Relaxed structures: Ima2 Ba2In2O5(100) on I-4 Cu2ZnGeTe4(001)

2 cells of Ba2In2O5(100) on 2 of Cu2ZnGeTe4(001), with [01-1] along [110]; the film is strained by +0.6% and −1.9% in the plane and +1.0% along its normal. The learned potential PET-MAD placed the film on the substrate, for up to three pairs of terminations. DFT then relaxed up to 6 Å on each side of the interface, with the rest of the substrate held and the rest of the film rigid, and the same atoms of each slab alone.

The interface (24 Ba, 16 Cu, 8 Ge, 24 In, 60 O, 32 Te and 8 Zn atoms), relaxed in r2SCAN+rVV10:
172
Lattice="5.9938 5.9938 0 -5.9938 5.9938 0 0 0 64" pbc="T T F"
Ge 1.368 9.97 7.73
Te 1.425 7.291 7.84
Te -1.348 10.322 8.039
Te 1.09 2.091 8.054
Te -1.075 3.926 8.065
Cu 3.636 6.529 8.851
Zn 0.06 0.183 9.542
Cu 2.967 3.017 9.549
Cu 2.914 8.94 9.473
Zn -0.08 5.886 9.56
Te -1.522 7.536 11.009
Te 1.458 10.464 11.017
Te -1.576 1.617 11.138
Te 1.525 4.445 11.104
Cu 0 2.997 12.58
Ge -2.997 5.994 12.58
Ge 2.997 5.994 12.58
Cu 0 8.991 12.58
Te 1.432 1.493 14.088
Te -1.432 4.501 14.088
Te 1.432 7.486 14.088
Te -1.432 10.495 14.088
Cu 0 0 15.563
Zn -2.997 2.997 15.563
Zn 2.997 2.997 15.563
Cu 0 5.994 15.563
Te -4.501 4.562 17.038
Te 1.493 4.562 17.038
Te -1.493 7.426 17.038
Te 4.501 7.426 17.038
Ge 0 2.997 18.545
Cu -2.997 5.994 18.545
Cu 2.997 5.994 18.545
Ge 0 8.991 18.545
Te -1.565 4.489 20.053
Te 4.429 4.489 20.053
Te -4.429 7.498 20.053
Te 1.565 7.498 20.053
Zn 0 0 21.528
Cu -2.997 2.997 21.528
Cu 2.997 2.997 21.528
Zn 0 5.994 21.528
Te -1.504 1.565 23.003
Te 1.504 4.429 23.003
Te -1.504 7.559 23.003
Te 1.504 10.423 23.003
Cu 0 2.997 24.51
Ge -2.997 5.994 24.51
Ge 2.997 5.994 24.51
Cu 0 8.991 24.51
Te 1.439 1.495 26
Te -1.433 4.509 26.018
Te 1.425 7.496 26.043
Te -1.418 10.489 26.016
Zn -3.075 3.12 27.508
Cu -5.9 5.93 27.468
Cu -0.088 6.057 27.515
Zn -2.89 8.863 27.47
Te -1.391 1.498 28.846
Te 1.432 4.455 28.834
Te -1.29 7.649 29.108
Te 1.273 10.362 29.086
Ge 0.193 2.823 30.499
In -3.204 6.205 30.48
In 2.813 6.181 30.61
Cu 0.144 8.888 30.822
O 1.354 1.658 31.076
O 1.481 7.511 31.23
O -0.521 3.547 31.876
O 3.372 5.598 32.459
O -2.866 5.833 32.452
O -0.233 9.284 32.647
Ba -0.069 6.098 32.831
Ba 2.899 9.078 32.825
Ba -2.863 8.995 32.861
Ba 0.007 11.882 32.867
O -1.468 1.528 34.522
O 1.499 1.552 34.579
O 1.478 4.496 34.649
O 1.53 7.514 34.63
In 3.009 6.003 34.705
O -1.495 7.48 34.684
In -0.008 3.017 34.834
O -4.482 4.519 34.819
In -2.999 6.009 34.752
In -0.008 9.016 34.778
O -1.486 4.509 34.854
O 4.486 4.537 34.999
Ba 0.018 0.082 36.562
Ba 0.018 6.076 36.562
Ba -2.974 8.941 36.563
Ba 3.02 8.941 36.563
O -0.109 2.718 37.028
O -3.125 6.287 37.029
O 2.869 6.287 37.029
O -0.109 8.712 37.028
In 0.185 3.364 38.943
O -3.75 3.773 38.943
O 2.244 3.773 38.943
O -0.748 5.244 38.943
In -2.806 5.646 38.943
In 3.188 5.646 38.943
In 0.185 9.357 38.943
O -0.748 11.238 38.943
O -0.11 2.716 40.857
O -3.123 6.291 40.856
O 2.871 6.291 40.856
O -0.11 8.709 40.857
Ba 0.022 0.084 41.322
Ba 0.022 6.077 41.322
Ba -2.976 8.939 41.323
Ba 3.018 8.939 41.323
O -4.482 4.491 43.041
O -1.486 4.535 43.036
O 1.512 4.491 43.041
O 4.508 4.535 43.036
In -0.007 3.014 43.16
In -3.003 6.011 43.158
In 2.991 6.011 43.158
In -0.007 9.008 43.16
O -1.485 1.494 43.276
O 1.512 1.538 43.282
O -1.485 7.488 43.276
O 1.512 7.532 43.282
Ba -2.979 3.079 44.995
Ba 3.015 3.079 44.995
Ba 0.023 5.944 44.995
Ba 0.023 11.937 44.995
O -0.128 3.291 45.461
O -3.106 5.715 45.46
O 2.888 5.715 45.46
O -0.128 9.284 45.461
O -0.753 0.776 47.375
In 0.191 2.649 47.375
In -2.812 6.361 47.375
In 3.182 6.361 47.375
O -0.753 6.77 47.375
O -3.745 8.241 47.375
O 2.249 8.241 47.375
In 0.191 8.643 47.375
O -0.126 3.294 49.288
O -3.107 5.713 49.289
O 2.887 5.713 49.289
O -0.126 9.287 49.288
Ba -2.975 3.081 49.754
Ba 3.019 3.081 49.754
Ba 0.021 5.942 49.755
Ba 0.021 11.936 49.755
O -1.508 7.491 51.417
O 4.486 7.491 51.417
In -2.996 6.019 51.496
In 2.998 6.019 51.496
O -4.484 7.498 51.473
O 1.509 7.498 51.473
In 0.001 3.035 51.682
O -4.458 4.532 51.736
O 1.535 4.532 51.736
O -1.484 4.584 51.701
O 4.51 4.584 51.701
In 0.001 9.029 51.682
Ba 0.008 0.169 53.411
Ba 0.008 6.163 53.411
Ba -2.921 2.962 53.575
Ba -2.921 8.956 53.575
O -0.133 2.731 53.744
O -0.133 8.725 53.744
O -2.971 6.31 54.014
O 3.023 6.31 54.014
In -2.991 5.554 55.844
In 3.003 5.554 55.844
O -3.058 3.702 56.272
O 2.936 3.702 56.272

The strained slab of Ima2 Ba2In2O5(100) alone (24 Ba, 24 In and 60 O atoms), relaxed in r2SCAN+rVV10:
108
Lattice="5.9938 5.9938 0 -5.9938 5.9938 0 0 0 40.32" pbc="T T F"
O 4.233 4.383 7.254
In 2.863 5.849 7.399
O 1.456 7.295 7.351
In -0.409 8.6 7.629
O -1.74 7.239 8.203
O 0.405 9.454 9.285
O 0.016 3.1 9.389
O 3.052 5.97 9.433
Ba 2.854 2.99 9.622
Ba -0.014 5.846 9.63
Ba 5.843 6.021 9.671
Ba 2.996 8.822 9.655
O -4.466 7.427 11.391
O -1.495 7.471 11.399
In -0.007 2.991 11.501
O 1.5 7.509 11.474
In 0.013 9.004 11.492
O -4.455 4.504 11.644
O -1.542 4.523 11.58
In 2.974 5.967 11.639
O 4.493 7.456 11.553
O -1.476 10.486 11.639
O 1.506 4.465 11.778
In -2.989 6.001 11.753
Ba 0.022 0.079 13.408
Ba 0.022 6.073 13.408
Ba -2.97 8.938 13.408
Ba 3.024 8.938 13.408
O -0.105 2.715 13.874
O -3.121 6.285 13.874
O 2.873 6.285 13.874
O -0.105 8.709 13.874
In 0.19 3.361 15.788
O -3.745 3.77 15.788
O 2.248 3.77 15.788
O -0.744 5.241 15.788
In -2.801 5.643 15.788
In 3.192 5.643 15.788
In 0.19 9.354 15.788
O -0.744 11.235 15.788
O -0.106 2.713 17.702
O -3.118 6.288 17.701
O 2.876 6.288 17.701
O -0.106 8.706 17.702
Ba 0.027 0.081 18.167
Ba 0.026 6.075 18.167
Ba -2.971 8.936 18.168
Ba 3.022 8.936 18.168
O -4.477 4.488 19.886
O -1.481 4.532 19.881
O 1.516 4.488 19.886
O 4.513 4.532 19.881
In -0.003 3.011 20.005
In -2.998 6.008 20.003
In 2.995 6.008 20.003
In -0.003 9.005 20.005
O -1.481 1.491 20.121
O 1.516 1.535 20.128
O -1.48 7.485 20.121
O 1.516 7.529 20.128
Ba -2.974 3.076 21.84
Ba 3.019 3.076 21.84
Ba 0.027 5.941 21.84
Ba 0.027 11.934 21.84
O -0.124 3.288 22.306
O -3.102 5.712 22.305
O 2.892 5.712 22.305
O -0.124 9.281 22.306
O -0.749 0.773 24.22
In 0.195 2.646 24.22
In -2.807 6.358 24.22
In 3.187 6.358 24.22
O -0.748 6.767 24.22
O -3.741 8.238 24.22
O 2.253 8.238 24.22
In 0.195 8.64 24.22
O -0.121 3.291 26.133
O -3.103 5.71 26.134
O 2.891 5.71 26.134
O -0.121 9.285 26.133
Ba -2.97 3.078 26.599
Ba 3.023 3.078 26.599
Ba 0.025 5.939 26.6
Ba 0.025 11.933 26.6
In -2.992 6.016 28.341
In 3.002 6.016 28.341
O -4.48 7.495 28.318
O -1.504 7.488 28.262
O 1.514 7.495 28.318
O 4.49 7.488 28.262
In 0.006 3.032 28.527
O -1.479 4.581 28.546
O 4.515 4.581 28.546
In 0.006 9.026 28.527
O -4.454 4.529 28.581
O 1.54 4.529 28.581
Ba 0.012 0.166 30.256
Ba 0.012 6.16 30.256
Ba -2.917 2.959 30.421
Ba -2.917 8.953 30.421
O -0.128 2.728 30.589
O -0.128 8.722 30.589
O -2.966 6.307 30.859
O 3.027 6.307 30.859
In -2.986 5.551 32.689
In 3.007 5.551 32.689
O -3.054 3.699 33.117
O 2.94 3.699 33.117
